Relaxed structures from a DFT study of the gas-phase insertion HfI4 + SiH2 → Hf(SiH2I)I3

They can include metastable forms and fragments. Learned potentials proposed many of the starting structures.

A free molecule (2 H, 1 Hf, 4 I and 1 Si atoms, singlet), relaxed in ωB97X-D3(BJ):
8
pbc="F F F"
Hf 0.221 -1.04 -0.317
I 2.632 -1.933 0.359
I 0.393 -0.695 -2.95
I -1.791 -2.753 -0.026
Si -0.297 1.516 0.149
H -1.643 2.145 0.148
H 0.712 2.588 0.346
I -0.227 0.172 2.292
